Relaxed surfaces of ScWC2 (R-3m)

Miller indices refer to the conventional cell with roughly a = 3.1 Å, c = 15.3 Å. A slab's termination, or an adsorbate's site, needn't be the most stable one. Unless it was free, the lattice is the bulk crystal's, which may come from another functional.

A (10-14) slab (8 C, 4 Sc and 4 W atoms), relaxed in RPBE:
16
Lattice="3.1436 0 0 0 6.4244 0 0 0 21.7488" pbc="T T F"
C 0 3.56 7.428
C 0 0.094 7.494
Sc 1.572 1.789 7.476
W 1.572 5.009 7.706
C 1.572 1.681 9.742
C 1.572 5.025 9.676
W 0 0.216 9.811
Sc 0 3.296 9.79
W 1.572 1.594 11.938
C 0 0.129 12.007
Sc 1.572 4.938 11.959
C 0 3.209 12.073
W 0 3.225 14.043
Sc 0 0.021 14.273
C 1.572 1.716 14.255
C 1.572 4.675 14.321

A (10-14) slab with H added as an adsorbate (16 C, 1 H, 8 Sc and 8 W atoms), relaxed in RPBE with the first 16 atoms held:
33
Lattice="6.2871 0 0 0 6.4244 0 0 0 21.7488" pbc="T T F"
C 0 0.094 6.244
C 3.144 0.094 6.244
Sc 1.572 1.789 6.226
Sc 4.715 1.789 6.226
C 0 3.56 6.178
C 3.144 3.56 6.178
W 1.572 5.009 6.456
W 4.715 5.009 6.456
C 1.572 5.025 8.426
C 4.715 5.025 8.426
C 1.572 1.681 8.492
C 4.715 1.681 8.492
Sc 0 3.296 8.54
Sc 3.144 3.296 8.54
W 0 0.216 8.561
W 3.144 0.216 8.561
C 0 0.115 10.745
C 3.144 0.115 10.744
W 1.572 1.593 10.667
W 4.715 1.603 10.688
Sc 1.572 4.942 10.725
Sc 4.715 4.944 10.697
C 0.004 3.211 10.813
C 3.139 3.211 10.813
W 3.191 3.154 12.768
W 6.24 3.153 12.768
Sc 3.156 0.024 12.995
Sc 6.276 0.024 12.994
C 1.572 1.711 13.038
C 4.715 1.697 13.02
C 4.715 4.637 13.08
C 1.572 4.677 13.173
H 1.57 4.979 14.258

A (10-14) slab with H added as an adsorbate (16 C, 1 H, 8 Sc and 8 W atoms), relaxed in RPBE with the first 16 atoms held:
33
Lattice="6.2871 0 0 0 6.4244 0 0 0 21.7488" pbc="T T F"
C 0 0.094 6.244
C 3.144 0.094 6.244
Sc 1.572 1.789 6.226
Sc 4.715 1.789 6.226
C 0 3.56 6.178
C 3.144 3.56 6.178
W 1.572 5.009 6.456
W 4.715 5.009 6.456
C 1.572 5.025 8.426
C 4.715 5.025 8.426
C 1.572 1.681 8.492
C 4.715 1.681 8.492
Sc 0 3.296 8.54
Sc 3.144 3.296 8.54
W 0 0.216 8.561
W 3.144 0.216 8.561
C 0 0.124 10.743
C 3.144 0.124 10.743
W 1.572 1.582 10.699
W 4.715 1.605 10.676
Sc 1.572 4.938 10.696
Sc 4.715 4.943 10.681
C 3.146 3.214 10.818
C 6.285 3.215 10.819
W 3.176 3.254 12.781
W 6.258 3.256 12.781
C 4.715 1.74 13.029
Sc 3.173 6.422 12.984
Sc 6.257 6.424 12.984
C 1.572 1.76 13.075
C 1.571 4.685 13.07
C 4.716 4.699 13.054
H 1.573 1.117 14.013
